Relaxed point defects in AgIn2AsS2 (I-4m2)

Each is one defect in a periodic cell, named by the atoms that it adds and removes. Nearby atoms may have rearranged, and its site needn't be the most stable one. Unless it was free, the lattice is the bulk crystal's, which may come from another functional.

One interstitial Br atom (Ag9As9BrIn18S18, charge -1), loosely relaxed in r2SCAN+rVV10:
55
Lattice="12.4578 0 0 0 12.4578 0 6.2289 6.2289 8.8809" pbc="T T T"
Ag 8.212 0.136 0.051
Ag 4.088 4.035 0.144
Ag 12.335 4.027 0.101
Ag 4.022 12.496 0.152
S 2.238 8.252 1.422
S 2.031 4.175 1.527
S 6.263 4.24 1.467
Br 8.678 7.33 1.47
S 5.649 8.472 1.484
S 1.969 12.456 1.536
S 10.346 12.509 1.514
S 6.2 12.588 1.512
S 10.35 4.178 1.573
S 11.556 8.451 2.101
In 6.462 6.387 2.799
In 10.35 2.108 2.932
In 14.483 2.085 2.929
In 6.242 2.203 2.92
In 2.238 6.26 2.926
In 14.393 10.275 2.873
In 10.368 10.418 2.911
In 6.097 10.468 2.868
In 10.579 6.25 3.039
As 4.361 6.246 4.434
As 8.229 10.247 4.353
As 4.043 10.411 4.447
As 4.141 14.594 4.443
As 12.417 10.473 4.544
As 8.292 14.528 4.519
As 12.417 14.623 4.504
As 8.415 6.119 4.581
As 12.675 6.227 4.578
In 8.245 12.33 5.896
In 8.356 8.227 6.046
In 4.213 8.322 5.991
In 12.519 8.365 6.041
In 12.413 12.522 6.002
In 16.541 12.49 5.96
In 4.232 16.648 6.025
In 12.561 16.649 6.122
In 8.314 16.567 6.156
S 6.183 12.272 7.329
S 14.476 12.605 7.346
S 6.273 8.283 7.449
S 14.626 8.419 7.446
S 10.299 12.284 7.354
S 10.438 8.313 7.459
S 6.229 16.49 7.532
S 10.447 16.739 7.489
S 14.666 16.739 7.517
Ag 10.116 14.468 8.4
Ag 13.465 14.766 8.431
Ag 14.519 10.504 8.836
Ag 6.305 14.227 8.762
Ag 18.567 18.601 8.863

One interstitial Br atom (Ag9As9BrIn18S18, charge +1), relaxed in r2SCAN+rVV10:
55
Lattice="12.4578 0 0 0 12.4578 0 6.2289 6.2289 8.8809" pbc="T T T"
Ag 4.037 4.045 0.01
Br 9.467 9.228 0.126
Ag 4.106 12.442 0.076
Ag 12.374 12.403 0.052
Ag 8.228 4.011 0.214
S 10.421 4.135 1.452
S 2.034 4.226 1.464
S 6.142 4.217 1.495
S 2.27 8.396 1.45
S 2.054 12.54 1.464
S 10.333 12.483 1.469
S 6.248 12.569 1.463
S 5.919 8.394 1.661
S 10.906 8.223 1.788
In 2.127 6.308 2.833
In 2.065 2.149 2.873
In 6.215 2.147 2.915
In 10.369 2.069 2.875
In 6.207 6.248 2.942
In 2.203 10.455 2.861
In 6.32 10.535 2.897
In 10.368 6.066 2.987
In 10.507 10.493 2.982
As 12.517 6.326 4.423
As 8.384 10.384 4.434
As 12.604 10.444 4.444
As 12.444 14.573 4.428
As 4.143 6.332 4.47
As 8.294 6.261 4.467
As 4.249 10.52 4.457
As 4.128 14.632 4.456
As 8.308 14.585 4.45
In 12.358 4.212 5.916
In 4.204 4.26 5.975
In 8.37 8.334 6.03
In 4.237 8.428 5.986
In 12.523 8.389 6.019
In 8.299 12.48 5.966
In 12.447 12.498 5.974
In 16.64 12.581 6.024
In 8.291 16.643 6.026
S 14.535 12.229 7.348
S 14.476 16.859 7.268
S 6.295 8.271 7.416
S 10.457 8.288 7.412
S 14.623 8.418 7.391
S 10.377 12.365 7.371
S 6.259 12.453 7.416
S 6.245 16.625 7.438
S 10.379 16.696 7.417
Ag 10.399 14.478 8.608
Ag 14.448 6.367 8.829
Ag 18.64 10.312 8.82
Ag 13.495 13.773 8.808
Ag 6.531 14.476 8.798

One interstitial Br atom (Ag9As9BrIn18S18, atomic moments summing to 0.7 μB), loosely relaxed in r2SCAN+rVV10:
55
Lattice="12.4578 0 0 0 12.4578 0 6.2289 6.2289 8.8809" pbc="T T T"
Ag 8.23 0.076 0.049
Ag 12.372 12.439 0.007
Ag 12.365 4.015 0.105
Ag 4.09 4.052 0.123
Ag 4.053 12.483 0.093
S 2.043 4.205 1.52
S 6.247 4.23 1.481
S 10.349 4.189 1.536
S 2.086 8.33 1.489
S 5.598 8.404 1.524
S 2.016 12.508 1.515
S 10.367 12.514 1.504
S 6.206 12.565 1.499
Br 8.665 7.594 1.579
S 11.38 8.378 1.855
In 6.181 10.45 2.85
In 10.348 2.115 2.925
In 14.5 2.122 2.929
In 6.232 2.173 2.923
In 2.197 6.267 2.939
In 6.408 6.326 2.859
In 2.101 10.41 2.909
In 10.506 10.462 2.931
In 10.542 6.165 3.067
As 8.326 10.248 4.316
As 4.301 6.247 4.455
As 4.161 10.428 4.479
As 12.536 10.428 4.528
As 8.289 14.526 4.506
As 4.139 14.586 4.463
As 12.423 14.597 4.486
As 8.392 6.11 4.583
As 12.633 6.223 4.581
In 8.272 12.322 5.872
In 8.371 8.244 6.023
In 4.213 8.321 6.006
In 12.424 12.498 5.996
In 16.552 12.502 6.007
In 16.623 16.643 6.034
In 12.529 8.341 6.067
In 12.498 16.623 6.106
In 8.297 16.551 6.15
S 6.23 12.265 7.329
S 10.317 12.297 7.347
S 6.296 8.307 7.424
S 10.442 8.324 7.449
S 14.473 12.56 7.396
S 14.631 8.385 7.462
S 6.202 16.588 7.508
S 10.41 16.673 7.508
S 14.587 16.684 7.515
Ag 13.385 14.681 8.421
Ag 10.042 14.412 8.534
Ag 6.353 14.324 8.598
Ag 14.49 10.458 8.866
